Relaxed structures: P-3m1 AgScSe2(10-10) on R-3c Al6Ge5(11-20)

3 cells of AgScSe2(10-10) on 1 of Al6Ge5(11-20), with [1-21-3] along [1-10-1]; the film is strained by +0.0% and −0.2% in the plane and +0.3% along its normal. The learned potential PET-MAD placed the film on the substrate, for up to three pairs of terminations. DFT then relaxed up to 6 Å on each side of the interface, with the rest of the substrate held and the rest of the film rigid, and the same atoms of each slab alone.

The interface (21 Ag, 48 Al, 40 Ge, 21 Sc and 42 Se atoms), relaxed in r2SCAN+rVV10:
172
Lattice="7.6489 0 0 -1.7556 10.025 0 0 0 60.48" pbc="T T F"
Ge 3.507 6.195 7.687
Ge 5.341 8.855 7.705
Al 3.373 0.942 7.781
Al -0.418 4.093 7.802
Al 5.982 6.365 7.756
Al 2.864 8.685 7.767
Ge 1.471 2.509 8.003
Al 0.965 0.317 9.218
Al 2 4.702 9.208
Ge 0.09 6.367 9.646
Ge 1.108 8.665 9.645
Ge 4.68 1.462 9.856
Ge 5.925 3.559 9.871
Al 4.378 5.507 10.103
Al 4.475 9.548 10.123
Al 2.904 1.735 11.58
Al 0.06 3.284 11.589
Ge 4.42 7.52 11.604
Ge 0.587 0.721 11.737
Ge 2.373 4.296 11.726
Al -0.961 6.26 11.976
Al 2.149 8.774 11.977
Al 2.833 6.305 13.167
Al 6.007 8.732 13.167
Ge 4.457 0.752 13.463
Ge 6.139 4.26 13.463
Al 6.797 1.727 13.662
Al 3.799 3.286 13.662
Ge 0.596 7.519 13.746
Al 0.374 5.299 14.966
Al 0.817 9.738 14.966
Ge 0.844 1.436 15.461
Ge 2.102 3.576 15.461
Ge 3.791 6.449 15.461
Ge 5.049 8.589 15.461
Al 5.076 0.286 15.955
Al 5.519 4.726 15.955
Ge 5.298 2.506 17.175
Al 2.094 6.739 17.26
Al -0.903 8.298 17.26
Ge -0.246 5.765 17.459
Ge 1.437 9.273 17.459
Al -0.114 1.293 17.755
Al 3.06 3.72 17.755
Al 3.711 1.293 18.878
Al 6.885 3.72 18.878
Ge 3.579 5.765 19.173
Ge 5.261 9.273 19.173
Al 5.919 6.739 19.372
Al 2.921 8.298 19.372
Ge 1.473 2.506 19.457
Al 1.252 0.286 20.677
Al 1.695 4.726 20.677
Ge 4.669 1.436 21.171
Ge 5.927 3.576 21.171
Ge -0.033 6.449 21.171
Ge 1.225 8.589 21.171
Al 4.199 5.299 21.666
Al 4.642 9.738 21.666
Ge 4.42 7.519 22.886
Al 2.972 1.727 22.97
Al -0.025 3.286 22.97
Ge 0.632 0.752 23.169
Ge 2.315 4.26 23.169
Al -0.992 6.305 23.465
Al 2.183 8.732 23.465
Al 2.837 6.292 24.58
Al 5.968 8.742 24.587
Ge 6.177 4.278 24.886
Ge 4.404 0.721 24.96
Al 6.753 1.706 25.037
Al 3.867 3.264 25.013
Ge 0.589 7.597 25.118
Al 0.497 5.462 26.399
Al 0.763 9.709 26.573
Ge 2.014 3.524 26.667
Ge 0.722 1.385 26.882
Ge 3.83 6.388 26.875
Ge 5.025 8.579 26.901
Al 5.73 4.701 27.36
Al 5.072 0.306 27.527
Al 3.451 4.155 28.591
Al 2.076 6.845 28.599
Ge 5.428 2.477 28.706
Al 0.208 3.023 28.698
Al -0.914 8.318 28.699
Ge -0.157 5.684 28.915
Ge 1.507 9.205 28.994
Se 5.089 9.279 30.385
Se 3.268 5.752 30.541
Se 1.329 2.491 30.727
Ag 3.955 2.599 30.76
Ag 5.944 6.557 30.838
Ag 0.11 9.809 31.084
Sc 2.833 8.375 31.486
Sc 6.617 1.641 31.623
Sc 0.853 4.974 31.644
Se 4.263 0.756 32.634
Se 6.162 4.129 32.571
Se 0.508 7.457 32.565
Se 4.127 7.589 33.705
Se 0.241 0.879 33.797
Se 2.181 4.247 33.795
Ag 2.722 1.694 34.844
Ag 4.692 5.045 34.777
Ag -1.029 8.313 34.809
Sc -0.14 3.365 34.872
Sc 1.846 6.707 34.867
Sc 3.816 10.023 34.886
Se 5.203 2.466 35.974
Se -0.482 5.808 35.974
Se 1.483 9.15 35.974
Se 1.179 2.615 37.093
Se 3.143 5.957 37.093
Se 5.107 9.299 37.093
Ag 1.719 0.038 38.219
Sc 6.524 1.708 38.219
Ag 3.683 3.379 38.219
Sc 0.84 5.049 38.219
Ag 5.647 6.721 38.219
Sc 2.804 8.391 38.219
Se 4.221 0.796 39.348
Se 6.185 4.137 39.348
Se 0.501 7.479 39.348
Se 0.196 0.945 40.466
Se 2.161 4.286 40.466
Se 4.125 7.628 40.466
Sc 5.542 0.037 41.593
Ag 2.701 1.708 41.592
Sc -0.142 3.378 41.593
Ag 4.665 5.05 41.592
Sc 1.822 6.72 41.593
Ag -1.019 8.392 41.592
Se 5.203 2.466 42.721
Se -0.482 5.808 42.721
Se 1.483 9.15 42.721
Se 1.179 2.615 43.84
Se 3.143 5.957 43.84
Se 5.107 9.299 43.84
Ag 1.719 0.038 44.966
Sc 6.524 1.708 44.966
Ag 3.683 3.379 44.966
Sc 0.84 5.049 44.966
Ag 5.647 6.721 44.966
Sc 2.804 8.391 44.966
Se 4.221 0.796 46.094
Se 6.185 4.137 46.094
Se 0.501 7.479 46.094
Se 0.196 0.945 47.213
Se 2.161 4.286 47.213
Se 4.125 7.628 47.213
Sc 5.541 0.049 48.332
Sc -0.144 3.391 48.332
Sc 1.821 6.733 48.332
Ag 2.619 1.768 48.361
Ag 4.583 5.11 48.361
Ag -1.101 8.451 48.361
Se 5.142 2.53 49.333
Se -0.542 5.871 49.333
Se 1.422 9.213 49.333
Se 1.056 2.681 50.713
Se 3.021 6.023 50.713
Se 4.985 9.365 50.713
Ag 1.661 0.08 51.575
Sc 6.209 1.903 51.634
Ag 3.626 3.422 51.575
Sc 0.525 5.245 51.634
Ag 5.59 6.763 51.575
Sc 2.489 8.586 51.634
Se 4.079 0.904 52.819
Se 6.043 4.246 52.819
Se 0.359 7.587 52.819

The strained slab of P-3m1 AgScSe2(10-10) alone (21 Ag, 21 Sc and 42 Se atoms), relaxed in r2SCAN+rVV10:
84
Lattice="7.6489 0 0 -1.7556 10.025 0 0 0 35.84" pbc="T T F"
Se 1.344 2.49 6.741
Se 3.308 5.831 6.741
Se 5.273 9.172 6.741
Sc 6.865 1.492 7.909
Ag 3.787 3.304 7.896
Sc 1.181 4.835 7.909
Ag 5.752 6.646 7.897
Sc 3.145 8.176 7.909
Ag 0.068 9.988 7.897
Se 4.364 0.717 8.812
Se 6.329 4.058 8.812
Se 0.644 7.4 8.812
Se 0.294 0.857 10.193
Se 2.258 4.199 10.193
Se 4.223 7.541 10.193
Ag 2.823 1.613 11.097
Ag 4.789 4.954 11.091
Ag -0.897 8.296 11.095
Sc 5.581 0.001 11.196
Sc -0.104 3.342 11.196
Sc 1.861 6.684 11.196
Se 5.233 2.448 12.302
Se -0.452 5.79 12.302
Se 1.513 9.132 12.302
Se 1.208 2.597 13.42
Se 3.173 5.939 13.42
Se 5.137 9.281 13.42
Ag 1.748 0.02 14.546
Sc 6.554 1.69 14.546
Ag 3.713 3.361 14.546
Sc 0.87 5.031 14.546
Ag 5.677 6.703 14.546
Sc 2.834 8.373 14.546
Se 4.251 0.777 15.675
Se 6.215 4.119 15.675
Se 0.531 7.461 15.675
Se 0.226 0.927 16.794
Se 2.191 4.268 16.794
Se 4.155 7.61 16.794
Sc 5.572 0.019 17.92
Ag 2.731 1.69 17.919
Sc -0.113 3.36 17.92
Ag 4.695 5.032 17.919
Sc 1.852 6.702 17.92
Ag -0.989 8.374 17.919
Se 5.233 2.448 19.048
Se -0.452 5.79 19.048
Se 1.513 9.132 19.048
Se 1.208 2.597 20.167
Se 3.173 5.939 20.167
Se 5.137 9.281 20.167
Ag 1.748 0.02 21.293
Sc 6.554 1.69 21.293
Ag 3.713 3.361 21.293
Sc 0.87 5.031 21.293
Ag 5.677 6.703 21.293
Sc 2.834 8.373 21.293
Se 4.251 0.777 22.421
Se 6.215 4.119 22.421
Se 0.531 7.461 22.421
Se 0.226 0.927 23.54
Se 2.191 4.268 23.54
Se 4.155 7.61 23.54
Sc 5.57 0.031 24.66
Ag 2.649 1.75 24.688
Sc -0.114 3.373 24.66
Ag 4.613 5.092 24.688
Sc 1.85 6.714 24.66
Ag -1.071 8.433 24.688
Se 5.172 2.512 25.66
Se -0.512 5.853 25.66
Se 1.452 9.195 25.66
Se 1.086 2.663 27.04
Se 3.051 6.005 27.04
Se 5.015 9.347 27.04
Ag 1.691 0.062 27.903
Ag 3.656 3.404 27.903
Ag 5.62 6.745 27.903
Sc 6.239 1.885 27.961
Sc 0.555 5.227 27.961
Sc 2.519 8.568 27.961
Se 4.109 0.886 29.146
Se 6.073 4.228 29.146
Se 0.389 7.569 29.146

The interface (21 Ag, 48 Al, 40 Ge, 21 Sc and 42 Se atoms), relaxed in r2SCAN+rVV10:
172
Lattice="7.6489 0 0 -1.7556 10.025 0 0 0 60.48" pbc="T T F"
Ge 5.24 8.697 6.663
Ge 4.097 6.695 7.439
Al 5.539 4.713 7.872
Al 3.693 9.857 8.271
Ge 5.39 2.382 8.749
Al -0.991 8.163 8.674
Al 2.056 6.769 8.834
Ge 1.326 9.298 8.907
Ge -0.14 5.656 9.004
Al 0.09 1.116 9.33
Al 3.354 3.733 9.658
Al 3.72 1.159 10.485
Al 6.856 3.667 10.464
Ge 3.6 5.905 10.821
Ge 5.247 9.157 10.782
Al 6.025 6.65 10.896
Al 2.797 8.413 10.896
Ge 1.504 2.514 10.996
Al 1.244 0.283 12.265
Al 1.704 4.745 12.287
Ge 4.669 1.436 12.782
Ge 5.927 3.576 12.782
Ge -0.033 6.449 12.782
Ge 1.225 8.589 12.782
Al 4.199 5.299 13.277
Al 4.642 9.738 13.277
Ge 4.42 7.519 14.497
Al 2.972 1.727 14.581
Al -0.025 3.286 14.581
Ge 0.632 0.752 14.78
Ge 2.315 4.26 14.78
Al -0.992 6.305 15.076
Al 2.183 8.732 15.076
Al 2.833 6.305 16.199
Al 6.007 8.732 16.199
Ge 4.457 0.752 16.495
Ge 6.139 4.26 16.495
Al 6.797 1.727 16.694
Al 3.799 3.286 16.694
Ge 0.596 7.519 16.778
Al 0.374 5.299 17.998
Al 0.817 9.738 17.998
Ge 0.844 1.436 18.493
Ge 2.102 3.576 18.493
Ge 3.791 6.449 18.493
Ge 5.049 8.589 18.493
Al 5.076 0.286 18.987
Al 5.519 4.726 18.987
Ge 5.298 2.506 20.207
Al 2.094 6.739 20.292
Al -0.903 8.298 20.292
Ge -0.246 5.765 20.491
Ge 1.437 9.273 20.491
Al -0.114 1.293 20.787
Al 3.06 3.72 20.787
Al 3.711 1.293 21.91
Al 6.885 3.72 21.91
Ge 3.579 5.765 22.205
Ge 5.261 9.273 22.205
Al 5.919 6.739 22.404
Al 2.921 8.298 22.404
Ge 1.473 2.506 22.489
Al 1.252 0.286 23.709
Al 1.695 4.726 23.709
Ge 4.669 1.436 24.203
Ge 5.927 3.576 24.203
Ge -0.033 6.449 24.203
Ge 1.225 8.589 24.203
Al 4.193 5.306 24.735
Al 4.604 9.691 24.743
Al -0.068 3.377 26.001
Ge 0.649 0.909 26.142
Al 3.111 1.626 26.117
Ge 2.337 4.163 26.129
Ge 4.259 7.445 26.183
Al -1.011 6.227 26.484
Al 2.073 8.816 26.588
Al -1.525 8.792 27.201
Al 2.421 6.058 27.735
Ge 6.195 4.265 27.938
Ge 4.628 0.766 28.099
Al 3.891 3.335 28.182
Al 7.003 1.846 28.264
Ge 0.421 7.725 28.27
Al 0.108 5.443 29.419
Al 2.736 0.036 29.529
Ge 2.454 4.518 29.901
Ge 1.219 2.108 29.969
Se 4.711 2.188 31.436
Se 6.581 5.678 31.497
Se 1.154 8.838 31.627
Ag -0.329 2.785 31.931
Ag 1.841 6.104 31.926
Sc 2.427 1.384 32.579
Sc 4.343 4.52 32.558
Sc -1.158 7.973 32.806
Ag 3.518 9.854 32.788
Se 4.038 7.125 33.548
Se 0.102 0.418 33.63
Se 1.99 3.793 33.681
Se 5.629 3.907 34.797
Se 3.638 0.6 34.889
Se 0.016 7.226 34.92
Ag 2.533 8.036 35.793
Ag 6.183 1.378 35.883
Sc 3.319 3.058 35.916
Ag 0.452 4.636 35.871
Sc 5.26 6.347 35.928
Sc -0.406 9.727 35.972
Se 0.995 2.146 37.039
Se 2.96 5.488 37.039
Se 4.924 8.829 37.039
Se 4.619 2.295 38.158
Se 6.584 5.637 38.158
Se 0.899 8.978 38.158
Sc 2.316 1.387 39.284
Ag -0.525 3.059 39.284
Sc 4.281 4.729 39.284
Ag 1.44 6.401 39.284
Sc -1.404 8.07 39.284
Ag 3.404 9.742 39.284
Se 0.013 0.475 40.413
Se 1.977 3.817 40.413
Se 3.942 7.158 40.413
Se 3.637 0.624 41.532
Se 5.602 3.966 41.532
Se -0.083 7.308 41.532
Ag 6.142 1.388 42.658
Sc 3.299 3.058 42.658
Ag 0.457 4.73 42.658
Sc 5.263 6.4 42.658
Ag 2.422 8.071 42.658
Sc -0.421 9.741 42.658
Se 0.995 2.146 43.786
Se 2.96 5.488 43.786
Se 4.924 8.829 43.786
Se 4.619 2.295 44.905
Se 6.584 5.637 44.905
Se 0.899 8.978 44.905
Sc 2.316 1.387 46.031
Ag -0.525 3.059 46.031
Sc 4.281 4.729 46.031
Ag 1.44 6.401 46.031
Sc -1.404 8.07 46.031
Ag 3.404 9.742 46.031
Se 0.013 0.475 47.159
Se 1.977 3.817 47.159
Se 3.942 7.158 47.159
Se 3.637 0.624 48.278
Se 5.602 3.966 48.278
Se -0.083 7.308 48.278
Ag 6.06 1.448 49.426
Sc 3.297 3.07 49.398
Ag 0.376 4.789 49.426
Sc 5.262 6.412 49.398
Ag 2.34 8.131 49.426
Sc -0.423 9.754 49.398
Se 0.934 2.209 50.398
Se 2.899 5.551 50.398
Se 4.863 8.893 50.398
Se 4.497 2.361 51.778
Se 6.462 5.702 51.778
Se 0.777 9.044 51.778
Ag 7.067 3.101 52.641
Ag 1.382 6.443 52.641
Ag 3.347 9.785 52.641
Sc 2.001 1.583 52.699
Sc 3.966 4.924 52.699
Sc 5.93 8.266 52.699
Se 7.52 0.584 53.884
Se 1.835 3.925 53.884
Se 3.8 7.267 53.884
